Relaxed point defects in SiC (P63mc)

Each is one defect in a periodic cell, named by the atoms that it adds and removes. Nearby atoms may have rearranged, and its site needn't be the most stable one. Unless it was free, the lattice is the bulk crystal's, which may come from another functional.

Cr in place of one Si atom (C32CrSi31, charge -4, atomic moments summing to 2.6 μB), loosely relaxed in HSE06:
64
Lattice="7.6885 2.6634 -5.0481 -1.5377 7.9901 -5.0481 7.6885 2.6634 5.0481" pbc="T T T"
C 4.608 9.773 -8.181
C 7.698 9.759 -8.171
Si 3.086 8.88 -7.544
Si 6.142 8.893 -7.542
C 4.601 6.222 -5.658
C 7.677 6.414 -5.721
C 9.254 8.891 -5.651
C 10.766 11.512 -5.65
C 3.113 8.884 -5.65
C 6.137 8.916 -5.65
Cr 7.699 4.435 -5.051
Si 4.609 4.428 -5.039
Si 0.009 7.107 -5.029
Si 3.071 7.105 -5.036
Si 6.157 7.111 -5.038
Si 9.205 7.099 -5.037
Si 4.618 9.783 -5.022
Si 7.698 9.758 -5.024
Si 10.766 9.764 -5.021
Si 12.295 12.45 -5.037
C 1.542 4.44 -3.137
C 4.612 4.436 -3.131
C 10.771 4.432 -3.123
C 3.072 7.103 -3.135
C 6.151 7.102 -3.13
C 9.215 7.101 -3.133
C 12.281 7.112 -3.139
C 7.689 9.747 -3.135
C 4.611 9.758 -3.137
C 10.754 9.77 -3.124
C 13.82 9.776 -3.139
C 7.696 4.432 -3.007
Si -0.003 3.575 -2.491
Si 3.07 3.552 -2.504
Si 6.176 3.562 -2.505
Si 9.208 3.561 -2.493
Si 1.544 6.206 -2.499
Si 4.612 6.213 -2.511
Si 7.691 6.184 -2.505
Si 10.744 6.211 -2.494
Si 3.082 8.876 -2.5
Si 6.147 8.882 -2.505
Si 9.228 8.866 -2.498
Si 12.294 8.883 -2.502
C 1.709 0.787 -0.654
C 13.664 6.125 -0.673
C 9.237 3.545 -0.582
C 3.073 3.553 -0.61
C 6.137 3.563 -0.589
C 4.609 6.217 -0.612
C 7.673 6.22 -0.588
C 10.724 6.206 -0.602
C 9.239 8.842 -0.603
C 6.148 8.879 -0.61
Si 3.075 1.764 0.018
Si 4.598 4.44 0.022
Si 7.689 4.439 0.028
Si 10.775 4.434 0.025
Si 6.142 7.113 0.022
Si 9.214 7.089 0.026
C 7.683 4.44 1.941
C 10.78 4.445 1.914
Si 6.127 3.54 2.557
Si 9.243 3.539 2.57

Cr in place of one Si atom (C32CrSi31, charge -3, atomic moments summing to 3.5 μB), relaxed in HSE06:
64
Lattice="7.6885 2.6634 -5.0481 -1.5377 7.9901 -5.0481 7.6885 2.6634 5.0481" pbc="T T T"
C 4.609 9.77 -8.18
C 7.694 9.762 -8.175
Si 3.076 8.889 -7.541
Si 6.148 8.888 -7.547
C 4.605 6.218 -5.654
C 7.678 6.412 -5.739
C 6.138 8.911 -5.653
C 3.107 8.882 -5.648
C 9.255 8.886 -5.649
C 10.77 11.511 -5.649
Cr 7.694 4.435 -4.988
Si 0.006 7.127 -5.036
Si 3.071 7.104 -5.035
Si 6.17 7.101 -5.041
Si 9.195 7.084 -5.039
Si 4.615 9.775 -5.023
Si 7.7 9.751 -5.029
Si 10.766 9.763 -5.025
Si 12.301 12.463 -5.038
C 1.544 4.437 -3.141
C 4.609 4.438 -3.133
C 10.77 4.435 -3.127
C 3.074 7.103 -3.133
C 6.149 7.105 -3.132
C 9.22 7.102 -3.132
C 12.283 7.117 -3.141
C 4.618 9.759 -3.14
C 7.683 9.752 -3.143
C 10.754 9.771 -3.124
C 13.817 9.774 -3.141
C 7.691 4.437 -2.904
Si -0.007 3.563 -2.489
Si 3.075 3.552 -2.503
Si 6.169 3.564 -2.489
Si 9.211 3.559 -2.486
Si 1.537 6.206 -2.496
Si 4.619 6.211 -2.515
Si 7.686 6.191 -2.489
Si 10.753 6.211 -2.5
Si 3.082 8.881 -2.495
Si 6.149 8.877 -2.503
Si 9.217 8.87 -2.494
Si 12.294 8.882 -2.498
C 1.718 0.783 -0.693
C 13.662 6.123 -0.691
C 3.073 3.55 -0.609
C 9.256 3.533 -0.58
C 6.119 3.55 -0.582
C 4.615 6.213 -0.612
C 7.673 6.242 -0.582
C 10.729 6.208 -0.605
C 9.238 8.847 -0.601
C 6.15 8.879 -0.609
Si 3.056 1.758 0.012
Si 4.597 4.437 0.023
Si 7.688 4.439 -0.006
Si 10.781 4.435 0.019
Si 6.143 7.116 0.023
Si 9.219 7.094 0.025
Si 12.312 7.084 0.007
C 7.684 4.441 1.896
C 10.773 4.45 1.905
Si 6.136 3.55 2.558
Si 9.234 3.546 2.557
